Relaxed structures from a DFT study of interstitial H near the interface of pseudomorphic Al0.25Ga0.75N on GaN(0001)

They can include metastable forms and reference structures, such as a clean host or a free molecule. Learned potentials proposed many of the starting structures, and made any amorphous part.

A periodic cell (Al20Ga140HN160, charge +1), relaxed in r2SCAN:
321
Lattice="12.7344 0 0 0 11.0283 0 0 0 25.7721" pbc="T T T"
N 3.181 1.829 0.664
N 6.366 1.831 0.709
N 9.549 1.834 0.663
N 12.732 1.836 0.708
N 1.586 4.59 0.707
N 4.775 4.553 0.687
N 7.957 4.59 0.707
N 11.142 4.591 0.708
N 3.179 7.344 0.7
N 6.371 7.344 0.654
N 12.733 7.349 0.663
N 9.55 7.351 0.708
N 1.59 10.102 0.71
N 4.772 10.098 0.715
N 7.96 10.102 0.71
N 11.139 10.105 0.709
Ga 4.78 6.386 1.175
Ga 1.59 0.917 1.327
Ga 4.768 0.915 1.329
Ga 7.966 0.918 1.328
Ga 11.136 0.918 1.33
Ga 3.17 3.657 1.316
Ga 6.377 3.663 1.328
Ga 9.553 3.664 1.328
Ga 12.728 3.67 1.34
Ga 1.577 6.429 1.324
Ga 7.961 6.429 1.324
Ga 11.146 6.431 1.327
Ga 3.174 9.187 1.336
Ga 6.373 9.182 1.324
Ga 9.552 9.187 1.343
Ga 12.729 9.181 1.331
H 4.762 7.548 2.917
N 4.778 6.571 3.243
N 1.594 0.928 3.287
N 4.771 0.922 3.29
N 7.955 0.929 3.287
N 11.138 0.92 3.288
N 3.183 3.699 3.281
N 6.361 3.702 3.288
N 9.55 3.671 3.288
N 12.73 3.672 3.295
N 1.559 6.424 3.288
N 7.983 6.425 3.287
N 11.142 6.429 3.286
N 3.181 9.176 3.304
N 6.365 9.175 3.296
N 9.547 9.192 3.299
N 12.733 9.19 3.291
Ga 3.18 1.838 3.933
Ga 6.366 1.838 3.929
Ga 9.553 1.838 3.934
Ga 12.728 1.836 3.93
Ga 4.77 4.534 3.945
Ga 1.572 4.591 3.936
Ga 7.975 4.591 3.936
Ga 11.139 4.593 3.931
Ga 9.572 7.356 3.934
Ga 12.708 7.357 3.938
Ga 1.582 10.123 3.93
Ga 4.774 10.116 3.944
Ga 7.963 10.123 3.93
Ga 11.141 10.114 3.931
Ga 3.042 7.374 4.011
Ga 6.5 7.375 4.01
N 9.549 1.842 5.885
N 12.732 1.841 5.883
N 3.184 1.851 5.882
N 6.363 1.851 5.88
N 1.587 4.601 5.886
N 4.772 4.623 5.864
N 7.96 4.601 5.886
N 11.14 4.6 5.884
N 3.168 7.357 5.917
N 6.378 7.358 5.918
N 9.55 7.357 5.886
N 12.731 7.357 5.888
N 1.591 10.116 5.883
N 4.774 10.114 5.891
N 7.955 10.117 5.883
N 11.141 10.113 5.884
Ga 1.588 0.927 6.527
Ga 4.774 0.929 6.53
Ga 7.958 0.928 6.527
Ga 11.141 0.922 6.528
Ga 3.174 3.685 6.53
Ga 6.372 3.685 6.529
Ga 9.553 3.677 6.53
Ga 12.727 3.676 6.53
Ga 4.773 6.449 6.54
Ga 11.14 6.436 6.533
Ga 3.178 9.21 6.545
Ga 6.369 9.21 6.544
Ga 9.55 9.197 6.53
Ga 12.731 9.197 6.53
Ga 1.57 6.429 6.554
Ga 7.976 6.43 6.552
N 1.591 0.925 8.476
N 4.773 0.925 8.477
N 7.955 0.925 8.476
N 11.14 0.923 8.477
N 3.184 3.685 8.474
N 6.362 3.684 8.476
N 9.548 3.68 8.478
N 12.732 3.68 8.481
N 1.587 6.436 8.491
N 4.773 6.439 8.48
N 7.96 6.436 8.491
N 11.14 6.437 8.481
N 3.181 9.197 8.488
N 6.365 9.197 8.486
N 9.548 9.195 8.481
N 12.733 9.195 8.479
Ga 3.182 1.843 9.119
Ga 6.365 1.842 9.121
Ga 9.549 1.842 9.12
Ga 12.731 1.84 9.122
Ga 1.589 4.597 9.127
Ga 4.772 4.601 9.127
Ga 7.959 4.597 9.127
Ga 11.139 4.599 9.124
Ga 3.18 7.357 9.128
Ga 6.367 7.358 9.126
Ga 9.552 7.357 9.129
Ga 12.729 7.359 9.127
Ga 1.586 10.117 9.126
Ga 4.774 10.118 9.128
Ga 7.958 10.117 9.126
Ga 11.142 10.115 9.122
N 3.182 1.842 11.066
N 6.365 1.84 11.071
N 9.549 1.841 11.067
N 12.732 1.838 11.072
N 1.593 4.598 11.075
N 4.771 4.6 11.074
N 7.959 4.598 11.075
N 11.138 4.599 11.074
N 3.182 7.353 11.076
N 6.365 7.356 11.071
N 9.549 7.353 11.077
N 12.732 7.356 11.072
N 1.587 10.114 11.075
N 4.776 10.115 11.076
N 7.955 10.114 11.075
N 11.143 10.113 11.073
Ga 1.591 0.924 11.717
Ga 4.772 0.924 11.717
Ga 7.958 0.924 11.716
Ga 11.139 0.923 11.716
Ga 3.182 3.677 11.719
Ga 6.365 3.679 11.707
Ga 9.549 3.676 11.717
Ga 12.732 3.678 11.706
Ga 1.588 6.437 11.718
Ga 4.775 6.438 11.72
Ga 7.956 6.437 11.718
Ga 11.142 6.436 11.719
Ga 3.181 9.194 11.707
Ga 6.366 9.192 11.718
Ga 9.549 9.194 11.707
Ga 12.732 9.192 11.719
N 6.364 3.678 13.65
N 12.732 3.677 13.649
N 1.621 0.939 13.672
N 4.742 0.939 13.672
N 7.987 0.939 13.672
N 11.11 0.938 13.672
N 3.182 3.642 13.673
N 9.548 3.642 13.673
N 1.559 6.452 13.673
N 4.804 6.452 13.674
N 7.926 6.452 13.673
N 11.171 6.452 13.674
N 3.181 9.192 13.65
N 6.365 9.156 13.674
N 9.548 9.192 13.65
N 12.732 9.156 13.674
Al 3.182 1.839 14.279
Ga 6.365 1.84 14.291
Al 9.549 1.839 14.278
Ga 12.732 1.839 14.291
Ga 1.589 4.596 14.291
Ga 4.774 4.596 14.292
Ga 7.957 4.596 14.291
Ga 11.141 4.596 14.291
Ga 3.181 7.354 14.292
Al 6.365 7.353 14.279
Ga 9.549 7.354 14.291
Al 12.732 7.353 14.279
Ga 1.59 10.111 14.291
Ga 4.773 10.111 14.291
Ga 7.957 10.111 14.291
Ga 11.14 10.111 14.291
N 3.182 1.838 16.171
N 9.549 1.838 16.17
N 6.365 1.873 16.246
N 12.732 1.873 16.245
N 1.559 4.577 16.246
N 4.804 4.577 16.247
N 7.926 4.577 16.246
N 11.171 4.577 16.245
N 3.182 7.388 16.246
N 6.365 7.352 16.172
N 9.549 7.388 16.246
N 12.733 7.352 16.171
N 1.621 10.091 16.246
N 4.742 10.091 16.246
N 7.988 10.091 16.246
N 11.11 10.091 16.245
Ga 1.596 0.922 16.849
Ga 4.767 0.922 16.849
Ga 7.963 0.922 16.849
Ga 11.134 0.922 16.849
Ga 3.181 3.668 16.849
Al 6.365 3.675 16.845
Ga 9.549 3.668 16.848
Al 12.732 3.675 16.844
Ga 1.584 6.436 16.849
Ga 4.779 6.436 16.85
Ga 7.951 6.436 16.849
Ga 11.147 6.436 16.848
Al 3.181 9.19 16.845
Ga 6.365 9.183 16.849
Al 9.549 9.19 16.845
Ga 12.732 9.183 16.849
N 6.365 3.674 18.738
N 12.732 3.674 18.736
N 3.181 9.188 18.738
N 9.549 9.188 18.736
N 1.622 0.936 18.806
N 4.74 0.935 18.806
N 7.99 0.936 18.806
N 11.108 0.936 18.806
N 3.182 3.636 18.807
N 9.549 3.636 18.805
N 1.557 6.45 18.807
N 4.806 6.45 18.808
N 7.924 6.45 18.807
N 11.174 6.45 18.805
N 6.365 9.15 18.807
N 12.732 9.15 18.806
Al 3.182 1.835 19.405
Ga 6.365 1.841 19.406
Al 9.549 1.836 19.406
Ga 12.732 1.842 19.407
Ga 1.583 4.589 19.405
Ga 4.779 4.589 19.407
Ga 7.952 4.589 19.405
Ga 11.146 4.59 19.406
Ga 3.181 7.357 19.407
Al 6.366 7.35 19.407
Ga 9.55 7.357 19.406
Al 12.732 7.35 19.405
Ga 1.595 10.104 19.407
Ga 4.768 10.104 19.406
Ga 7.963 10.104 19.406
Ga 11.135 10.104 19.407
N 3.182 1.832 21.297
N 9.549 1.834 21.297
N 6.365 7.349 21.3
N 12.732 7.349 21.297
N 6.366 1.87 21.366
N 12.732 1.872 21.367
N 1.555 4.572 21.366
N 4.806 4.571 21.37
N 7.926 4.572 21.365
N 11.173 4.573 21.367
N 3.182 7.386 21.37
N 9.55 7.387 21.366
N 1.622 10.086 21.367
N 4.74 10.087 21.367
N 7.991 10.087 21.367
N 11.108 10.087 21.367
Ga 1.595 0.918 21.965
Ga 4.767 0.918 21.965
Ga 7.965 0.918 21.965
Ga 11.134 0.919 21.966
Ga 3.178 3.662 21.959
Al 6.369 3.669 21.961
Ga 9.55 3.665 21.964
Al 12.731 3.672 21.966
Ga 1.58 6.432 21.961
Ga 4.78 6.433 21.963
Ga 7.954 6.432 21.961
Ga 11.147 6.433 21.965
Al 3.181 9.188 21.965
Ga 6.366 9.182 21.963
Al 9.55 9.187 21.967
Ga 12.731 9.18 21.965
N 1.623 0.933 23.927
N 4.739 0.933 23.929
N 7.993 0.933 23.927
N 11.106 0.934 23.926
N 3.176 3.626 23.921
N 9.55 3.631 23.926
N 6.371 3.666 23.858
N 12.731 3.671 23.862
N 1.551 6.447 23.923
N 4.808 6.445 23.934
N 7.927 6.447 23.923
N 11.175 6.449 23.926
N 6.366 9.148 23.926
N 12.732 9.146 23.927
N 3.181 9.188 23.863
N 9.549 9.186 23.863
Al 3.179 1.828 24.53
Ga 6.368 1.832 24.521
Al 9.55 1.833 24.532
Ga 12.731 1.837 24.522
Ga 1.582 4.587 24.518
Ga 4.777 4.569 24.49
Ga 7.957 4.588 24.518
Ga 11.144 4.589 24.522
Al 12.73 7.349 24.531
Ga 3.171 7.355 24.504
Al 6.376 7.351 24.515
Ga 9.552 7.353 24.521
Ga 1.59 10.103 24.522
Ga 4.77 10.102 24.524
Ga 7.964 10.103 24.522
Ga 11.137 10.104 24.523

A periodic cell (Al20Ga140HN160, charge +1), relaxed in r2SCAN:
321
Lattice="12.7344 0 0 0 11.0283 0 0 0 25.7721" pbc="T T T"
N 3.183 1.84 0.663
N 6.376 1.836 0.703
N 9.55 1.838 0.662
N 12.724 1.838 0.703
N 1.58 4.57 0.7
N 4.786 4.566 0.698
N 7.959 4.596 0.707
N 11.141 4.596 0.707
N 6.399 7.363 0.652
N 9.55 7.361 0.702
N 12.702 7.363 0.653
N 1.573 10.128 0.701
N 4.789 10.126 0.702
N 7.962 10.108 0.707
N 11.137 10.109 0.707
N 3.177 7.364 0.794
Ga 1.584 0.944 1.338
Ga 4.78 0.943 1.338
Ga 7.97 0.919 1.337
Ga 11.13 0.92 1.337
Ga 3.182 3.665 1.343
Ga 6.389 3.655 1.35
Ga 9.55 3.666 1.336
Ga 1.447 6.368 1.324
Ga 4.929 6.358 1.321
Ga 7.981 6.433 1.339
Ga 11.121 6.434 1.339
Ga 6.376 9.194 1.343
Ga 9.55 9.194 1.349
Ga 12.722 9.194 1.343
Ga 3.18 9.323 1.344
Ga 12.713 3.659 1.35
H 3.212 7.266 1.813
N 1.592 0.923 3.29
N 4.772 0.923 3.29
N 7.96 0.921 3.29
N 11.139 0.921 3.291
N 3.182 3.677 3.29
N 6.366 3.678 3.296
N 9.549 3.675 3.29
N 12.732 3.678 3.297
N 1.591 6.438 3.273
N 4.773 6.438 3.269
N 7.956 6.436 3.289
N 11.143 6.436 3.29
N -0.001 9.19 3.292
N 3.182 9.191 3.288
N 6.365 9.19 3.291
N 9.549 9.191 3.298
Ga 3.182 1.839 3.94
Ga 6.369 1.838 3.937
Ga 9.55 1.839 3.938
Ga 12.73 1.838 3.937
Ga 1.59 4.593 3.937
Ga 4.774 4.592 3.936
Ga 7.961 4.596 3.936
Ga 11.138 4.596 3.936
Ga 6.371 7.358 3.94
Ga 9.55 7.355 3.938
Ga 12.728 7.357 3.941
Ga 1.585 10.115 3.939
Ga 4.78 10.115 3.938
Ga 7.96 10.113 3.936
Ga 11.139 10.113 3.936
Ga 3.181 7.357 3.979
N -0.001 1.839 5.886
N 3.183 1.84 5.887
N 6.366 1.839 5.886
N 9.55 1.839 5.888
N 1.591 4.599 5.884
N 4.774 4.599 5.883
N 7.958 4.597 5.885
N 11.141 4.597 5.886
N 0.001 7.353 5.887
N 3.183 7.353 5.899
N 6.364 7.353 5.886
N 9.55 7.354 5.887
N 1.591 10.111 5.886
N 4.774 10.111 5.886
N 7.957 10.11 5.886
N 11.142 10.111 5.886
Ga 1.59 0.922 6.53
Ga 4.775 0.922 6.53
Ga 7.958 0.92 6.529
Ga 11.141 0.92 6.53
Ga 3.182 3.678 6.53
Ga 6.367 3.677 6.529
Ga 9.55 3.677 6.529
Ga 12.732 3.677 6.529
Ga 1.585 6.431 6.538
Ga 4.78 6.431 6.538
Ga 7.959 6.434 6.529
Ga 11.14 6.434 6.53
Ga 3.182 9.199 6.538
Ga 6.367 9.193 6.53
Ga 9.55 9.192 6.53
Ga 12.732 9.193 6.531
N 1.591 0.92 8.479
N 4.774 0.92 8.479
N 7.957 0.92 8.479
N 11.142 0.92 8.479
N -0.001 3.678 8.481
N 3.183 3.678 8.479
N 6.365 3.678 8.48
N 9.55 3.678 8.479
N 1.591 6.434 8.482
N 4.774 6.434 8.482
N 7.957 6.435 8.479
N 11.142 6.435 8.479
N -0.001 9.191 8.479
N 3.183 9.192 8.485
N 6.366 9.191 8.479
N 9.55 9.191 8.482
Ga -0.001 1.838 9.121
Ga 3.183 1.839 9.119
Ga 6.367 1.838 9.121
Ga 9.55 1.839 9.118
Ga 1.592 4.596 9.123
Ga 4.773 4.596 9.123
Ga 7.959 4.597 9.121
Ga 11.14 4.597 9.121
Ga 3.183 7.352 9.125
Ga 6.367 7.354 9.121
Ga 9.55 7.352 9.121
Ga 12.732 7.354 9.121
Ga 1.589 10.112 9.123
Ga 4.777 10.112 9.123
Ga 7.957 10.111 9.121
Ga 11.142 10.111 9.121
N 0 1.836 11.074
N 3.183 1.839 11.069
N 6.366 1.836 11.074
N 9.55 1.839 11.068
N 1.594 4.597 11.075
N 4.772 4.597 11.075
N 7.96 4.597 11.073
N 11.14 4.597 11.074
N -0.001 7.353 11.07
N 3.183 7.351 11.075
N 6.366 7.353 11.07
N 9.55 7.35 11.074
N 1.589 10.112 11.075
N 4.777 10.112 11.075
N 7.956 10.111 11.074
N 11.144 10.111 11.074
Ga 1.593 0.921 11.715
Ga 4.773 0.921 11.715
Ga 7.96 0.921 11.714
Ga 11.14 0.921 11.714
Ga -0.001 3.677 11.704
Ga 3.183 3.675 11.716
Ga 6.367 3.677 11.704
Ga 9.55 3.675 11.714
Ga 1.589 6.435 11.716
Ga 4.776 6.435 11.716
Ga 7.957 6.435 11.715
Ga 11.143 6.435 11.715
Ga -0.001 9.189 11.716
Ga 3.183 9.191 11.705
Ga 6.367 9.189 11.716
Ga 9.55 9.191 11.703
N -0.001 3.677 13.65
N 6.366 3.677 13.65
N 9.55 9.191 13.649
N 1.622 0.937 13.674
N 4.743 0.937 13.674
N 7.989 0.937 13.672
N 11.111 0.937 13.672
N 3.183 3.641 13.674
N 9.55 3.641 13.672
N 1.56 6.452 13.674
N 4.805 6.452 13.674
N 7.927 6.452 13.673
N 11.173 6.452 13.673
N 0 9.155 13.674
N 3.183 9.191 13.651
N 6.366 9.155 13.674
Ga -0.001 1.839 14.288
Al 3.183 1.839 14.277
Ga 6.367 1.839 14.288
Al 9.55 1.839 14.275
Ga 1.591 4.596 14.29
Ga 4.775 4.596 14.29
Ga 7.958 4.595 14.288
Ga 11.142 4.596 14.288
Al 0 7.353 14.277
Ga 3.183 7.353 14.29
Al 6.366 7.353 14.277
Ga 9.55 7.353 14.288
Ga 1.591 10.11 14.29
Ga 4.774 10.109 14.29
Ga 7.958 10.11 14.288
Ga 11.142 10.11 14.288
N 3.183 1.838 16.172
N 9.55 1.838 16.169
N 0 1.874 16.246
N 6.366 1.874 16.246
N 1.561 4.578 16.248
N 4.805 4.578 16.248
N 7.927 4.577 16.245
N 11.173 4.578 16.245
N 0 7.352 16.172
N 3.183 7.388 16.249
N 6.366 7.352 16.172
N 9.55 7.388 16.246
N 1.623 10.091 16.248
N 4.743 10.091 16.248
N 7.989 10.091 16.245
N 11.112 10.091 16.245
Ga 1.597 0.922 16.847
Ga 4.769 0.922 16.847
Ga 7.965 0.923 16.845
Ga 11.136 0.923 16.845
Al -0.001 3.676 16.843
Ga 3.183 3.67 16.847
Al 6.366 3.676 16.843
Ga 9.55 3.669 16.844
Ga 1.586 6.437 16.849
Ga 4.781 6.437 16.849
Ga 7.952 6.437 16.846
Ga 11.148 6.437 16.846
Ga -0.001 9.184 16.848
Al 3.183 9.19 16.846
Ga 6.366 9.184 16.847
Al 9.55 9.19 16.841
N 0 3.676 18.737
N 6.366 3.676 18.737
N 3.183 9.189 18.742
N 9.55 9.19 18.735
N 1.624 0.937 18.807
N 4.742 0.937 18.807
N 7.992 0.938 18.804
N 11.109 0.938 18.804
N 3.183 3.638 18.809
N 9.55 3.638 18.803
N 1.56 6.452 18.812
N 4.807 6.453 18.812
N 7.925 6.452 18.806
N 11.176 6.452 18.806
N 0 9.152 18.809
N 6.366 9.152 18.809
Al 3.183 1.837 19.404
Ga 6.368 1.843 19.403
Al 9.55 1.838 19.403
Ga 12.733 1.844 19.403
Ga 1.585 4.591 19.405
Ga 4.781 4.591 19.405
Ga 7.954 4.591 19.402
Ga 11.147 4.591 19.403
Al -0.001 7.352 19.406
Ga 3.183 7.359 19.41
Al 6.368 7.352 19.406
Ga 9.551 7.359 19.402
Ga 1.597 10.106 19.407
Ga 4.769 10.106 19.407
Ga 7.965 10.107 19.403
Ga 11.136 10.107 19.403
N 3.183 1.838 21.296
N 9.551 1.837 21.294
N 0.001 7.351 21.302
N 6.367 7.351 21.302
N -0.001 1.875 21.365
N 6.368 1.875 21.365
N 1.558 4.576 21.372
N 4.809 4.576 21.372
N 7.927 4.575 21.364
N 11.174 4.575 21.364
N 3.184 7.389 21.385
N 9.551 7.391 21.364
N 1.626 10.09 21.374
N 4.74 10.089 21.373
N 7.992 10.09 21.365
N 11.109 10.09 21.365
Ga 1.596 0.926 21.962
Ga 4.77 0.925 21.962
Ga 7.967 0.922 21.963
Ga 11.134 0.922 21.963
Ga 3.183 3.666 21.961
Al 6.372 3.673 21.963
Ga 9.55 3.667 21.963
Al 12.729 3.674 21.963
Ga 1.579 6.433 21.961
Ga 4.788 6.433 21.96
Ga 7.957 6.433 21.96
Ga 11.144 6.434 21.961
Al 3.183 9.194 21.97
Ga 6.37 9.185 21.962
Al 9.55 9.19 21.964
Ga 12.73 9.185 21.962
N 1.626 0.94 23.924
N 4.74 0.94 23.924
N 7.995 0.938 23.923
N 11.106 0.938 23.923
N 3.183 3.633 23.924
N 9.55 3.635 23.924
N 6.371 3.674 23.858
N 12.73 3.675 23.859
N 4.811 6.451 23.948
N 7.926 6.45 23.92
N 11.176 6.451 23.921
N 3.183 9.183 23.889
N 6.369 9.152 23.924
N 9.55 9.19 23.86
N 12.731 9.152 23.924
N 1.558 6.452 23.95
Ga 3.186 7.345 24.444
Al 3.183 1.835 24.534
Ga 6.373 1.839 24.521
Al 9.55 1.838 24.534
Ga 12.728 1.84 24.521
Ga 1.583 4.574 24.517
Ga 4.783 4.572 24.514
Ga 7.959 4.591 24.523
Ga 11.142 4.592 24.523
Al 6.384 7.359 24.524
Ga 9.551 7.357 24.519
Al 12.718 7.359 24.526
Ga 1.58 10.116 24.52
Ga 4.786 10.116 24.52
Ga 7.967 10.11 24.525
Ga 11.133 10.11 24.525

A periodic cell (Al20Ga140HN160, charge +1), relaxed in r2SCAN:
321
Lattice="12.7344 0 0 0 11.0283 0 0 0 25.7721" pbc="T T T"
N 6.404 7.375 0.639
N 0.002 1.847 0.709
N 3.187 1.844 0.665
N 6.37 1.843 0.708
N 9.554 1.842 0.663
N 1.599 4.602 0.715
N 4.788 4.599 0.701
N 7.962 4.596 0.706
N 11.15 4.598 0.709
N 0.005 7.358 0.665
N 3.19 7.365 0.701
N 9.558 7.358 0.707
N 1.594 10.114 0.709
N 4.774 10.114 0.707
N 7.965 10.114 0.706
N 11.142 10.113 0.709
Ga 4.824 6.465 1.171
Ga 1.595 0.929 1.328
Ga 4.773 0.928 1.329
Ga 7.97 0.927 1.327
Ga 11.14 0.926 1.331
Ga 0.004 3.681 1.344
Ga 3.189 3.67 1.325
Ga 6.377 3.675 1.336
Ga 9.559 3.671 1.329
Ga 1.585 6.446 1.325
Ga 7.972 6.433 1.316
Ga 11.152 6.437 1.328
Ga -0.001 9.192 1.331
Ga 3.183 9.203 1.337
Ga 6.372 9.204 1.316
Ga 9.554 9.194 1.339
H 3.821 5.882 2.9
N 4.659 6.371 3.247
N 1.587 0.934 3.287
N 4.773 0.925 3.29
N 7.963 0.907 3.286
N 11.14 0.921 3.289
N 0.006 3.685 3.299
N 3.198 3.686 3.297
N 6.391 3.655 3.296
N 9.554 3.671 3.288
N 1.598 6.446 3.297
N 7.931 6.423 3.28
N 11.134 6.432 3.287
N 3.171 9.225 3.296
N 6.342 9.173 3.28
N 9.543 9.184 3.294
N 12.729 9.19 3.29
Ga 3.176 1.834 3.935
Ga 6.38 1.813 3.934
Ga 9.552 1.834 3.934
Ga 12.727 1.845 3.932
Ga 1.589 4.598 3.945
Ga 7.973 4.582 3.936
Ga 11.143 4.594 3.932
Ga 6.417 7.382 3.946
Ga 9.549 7.35 3.928
Ga 12.716 7.356 3.934
Ga 1.567 10.136 3.934
Ga 4.767 10.126 3.937
Ga 7.959 10.104 3.928
Ga 11.136 10.111 3.929
Ga 4.824 4.468 4.01
Ga 3.091 7.461 4.01
N 3.179 1.839 5.887
N 6.365 1.834 5.886
N 9.544 1.834 5.885
N 12.728 1.84 5.885
N 1.591 4.598 5.893
N 4.778 4.583 5.918
N 7.955 4.591 5.885
N 11.138 4.595 5.884
N 6.341 7.339 5.864
N 9.536 7.348 5.879
N 3.17 7.364 5.918
N 12.725 7.352 5.885
N 1.583 10.113 5.886
N 4.767 10.111 5.886
N 7.946 10.1 5.879
N 11.134 10.107 5.882
Ga 1.582 0.922 6.531
Ga 4.771 0.922 6.533
Ga 7.956 0.912 6.529
Ga 11.137 0.917 6.527
Ga 3.168 3.668 6.547
Ga 9.551 3.671 6.529
Ga 12.727 3.675 6.531
Ga 1.57 6.43 6.546
Ga 4.759 6.427 6.54
Ga 7.953 6.424 6.528
Ga 11.132 6.431 6.527
Ga 6.354 9.192 6.529
Ga 9.544 9.187 6.526
Ga 12.724 9.192 6.529
Ga 6.381 3.662 6.553
Ga 3.173 9.212 6.553
N 1.586 0.92 8.48
N 4.771 0.919 8.481
N 7.954 0.915 8.477
N 11.138 0.918 8.477
N 3.178 3.675 8.488
N 6.365 3.673 8.493
N 9.546 3.675 8.478
N 12.729 3.677 8.482
N 1.584 6.433 8.487
N 4.767 6.432 8.48
N 7.949 6.433 8.473
N 11.134 6.433 8.476
N 3.177 9.194 8.493
N 6.359 9.185 8.474
N 9.544 9.188 8.477
N 12.728 9.19 8.478
Ga 3.178 1.835 9.126
Ga 6.364 1.831 9.129
Ga 9.546 1.836 9.119
Ga 12.728 1.837 9.123
Ga 1.585 4.595 9.13
Ga 4.77 4.593 9.129
Ga 7.959 4.596 9.127
Ga 11.136 4.596 9.123
Ga 3.175 7.352 9.129
Ga 6.361 7.351 9.124
Ga 9.544 7.351 9.12
Ga 12.724 7.354 9.123
Ga 1.58 10.113 9.128
Ga 4.773 10.111 9.128
Ga 7.953 10.107 9.121
Ga 11.137 10.11 9.121
N 3.18 1.838 11.072
N 6.364 1.834 11.077
N 9.546 1.838 11.067
N 12.73 1.836 11.074
N 1.59 4.597 11.078
N 4.769 4.597 11.076
N 7.958 4.598 11.075
N 11.136 4.597 11.073
N 3.179 7.35 11.076
N 9.545 7.349 11.071
N 6.362 7.352 11.069
N 12.729 7.353 11.07
N 1.584 10.112 11.077
N 4.775 10.111 11.076
N 7.952 10.11 11.071
N 11.14 10.111 11.072
Ga 1.588 0.921 11.719
Ga 4.77 0.92 11.72
Ga 7.958 0.919 11.717
Ga 11.137 0.92 11.716
Ga 3.179 3.674 11.719
Ga 6.364 3.676 11.707
Ga 9.548 3.674 11.717
Ga 12.729 3.676 11.707
Ga 1.585 6.435 11.719
Ga 4.772 6.434 11.72
Ga 7.954 6.435 11.718
Ga 11.139 6.434 11.716
Ga 3.179 9.191 11.707
Ga 6.364 9.188 11.719
Ga 9.546 9.19 11.704
Ga 12.729 9.189 11.718
N 6.365 3.677 13.65
N 12.731 3.677 13.65
N 9.548 9.191 13.648
N 1.62 0.939 13.674
N 4.742 0.938 13.675
N 7.988 0.937 13.672
N 11.109 0.938 13.672
N 3.181 3.642 13.674
N 9.548 3.641 13.672
N 1.558 6.452 13.674
N 4.804 6.452 13.674
N 7.925 6.452 13.673
N 11.17 6.452 13.672
N 3.181 9.191 13.65
N 6.365 9.155 13.673
N 12.731 9.156 13.673
Al 3.181 1.839 14.28
Ga 6.366 1.839 14.291
Al 9.549 1.839 14.278
Ga 12.731 1.84 14.291
Ga 1.589 4.596 14.292
Ga 4.774 4.596 14.292
Ga 7.957 4.596 14.291
Ga 11.14 4.596 14.291
Ga 3.181 7.354 14.292
Al 6.365 7.353 14.279
Ga 9.549 7.354 14.291
Al 12.732 7.354 14.278
Ga 1.589 10.111 14.291
Ga 4.773 10.11 14.292
Ga 7.957 10.11 14.291
Ga 11.139 10.11 14.29
N 3.183 1.84 16.172
N 9.55 1.84 16.17
N -0.001 1.876 16.246
N 6.367 1.876 16.246
N 1.56 4.579 16.246
N 4.806 4.58 16.247
N 7.927 4.579 16.246
N 11.173 4.579 16.245
N -0.001 7.354 16.171
N 3.183 7.39 16.247
N 6.366 7.354 16.172
N 9.55 7.39 16.245
N 1.622 10.094 16.246
N 4.744 10.093 16.247
N 7.989 10.093 16.245
N 11.111 10.094 16.245
Ga 1.597 0.925 16.849
Ga 4.769 0.925 16.848
Ga 7.965 0.925 16.848
Ga 11.136 0.924 16.849
Al -0.001 3.678 16.845
Ga 3.183 3.671 16.849
Al 6.367 3.678 16.845
Ga 9.55 3.671 16.848
Ga 1.585 6.439 16.849
Ga 4.781 6.439 16.85
Ga 7.952 6.439 16.849
Ga 11.148 6.439 16.848
Ga -0.001 9.185 16.848
Al 3.182 9.192 16.845
Ga 6.367 9.185 16.849
Al 9.55 9.193 16.844
N 0.001 3.679 18.737
N 6.367 3.679 18.737
N 3.184 9.193 18.738
N 9.552 9.193 18.736
N 1.625 0.941 18.806
N 4.743 0.941 18.806
N 7.993 0.942 18.805
N 11.111 0.941 18.806
N 3.184 3.641 18.807
N 9.552 3.641 18.805
N 1.56 6.455 18.807
N 4.809 6.455 18.808
N 7.927 6.455 18.807
N 11.177 6.455 18.806
N 0 9.155 18.806
N 6.368 9.155 18.807
Ga 0.001 1.848 19.407
Al 3.184 1.841 19.406
Ga 6.368 1.847 19.405
Al 9.552 1.841 19.406
Ga 1.586 4.595 19.406
Ga 4.782 4.595 19.407
Ga 7.955 4.594 19.405
Ga 11.149 4.595 19.407
Al 0.001 7.356 19.406
Ga 3.184 7.362 19.407
Al 6.369 7.355 19.407
Ga 9.553 7.362 19.405
Ga 1.597 10.11 19.406
Ga 4.77 10.11 19.405
Ga 7.967 10.11 19.405
Ga 11.138 10.109 19.407
N 3.185 1.842 21.298
N 9.554 1.842 21.297
N 0.002 7.357 21.297
N 6.37 7.356 21.299
N 0.002 1.88 21.368
N 6.37 1.879 21.366
N 1.561 4.58 21.367
N 4.811 4.58 21.37
N 7.93 4.579 21.365
N 11.178 4.58 21.367
N 3.186 7.394 21.37
N 9.555 7.395 21.366
N 1.625 10.095 21.367
N 4.744 10.096 21.366
N 7.996 10.095 21.365
N 11.112 10.094 21.367
Ga 1.599 0.927 21.966
Ga 4.771 0.928 21.964
Ga 7.969 0.927 21.964
Ga 11.139 0.926 21.966
Al 0.002 3.68 21.968
Ga 3.184 3.672 21.963
Al 6.372 3.678 21.963
Ga 9.555 3.672 21.965
Ga 1.586 6.44 21.963
Ga 4.784 6.441 21.963
Ga 7.96 6.439 21.958
Ga 11.152 6.44 21.965
Ga 0.002 9.187 21.966
Al 3.185 9.197 21.963
Ga 6.37 9.192 21.958
Al 9.554 9.194 21.966
N 1.629 0.945 23.928
N 4.743 0.945 23.926
N 7.998 0.945 23.925
N 11.111 0.944 23.927
N 3.185 3.639 23.926
N 9.556 3.64 23.926
N 0.005 3.681 23.865
N 6.374 3.678 23.86
N 1.558 6.457 23.926
N 4.816 6.46 23.934
N 7.935 6.455 23.919
N 11.183 6.457 23.927
N 0.002 9.155 23.927
N 3.185 9.2 23.86
N 6.371 9.162 23.919
N 9.554 9.194 23.863
Ga 0.002 1.848 24.524
Al 3.185 1.841 24.532
Ga 6.372 1.844 24.521
Al 9.556 1.842 24.532
Ga 1.591 4.598 24.525
Ga 4.784 4.586 24.504
Ga 7.963 4.595 24.518
Ga 11.151 4.597 24.523
Al 0.002 7.358 24.532
Ga 3.178 7.368 24.504
Al 6.387 7.366 24.502
Ga 9.559 7.361 24.519
Ga 1.595 10.114 24.522
Ga 4.774 10.115 24.518
Ga 7.969 10.115 24.519
Ga 11.142 10.113 24.523
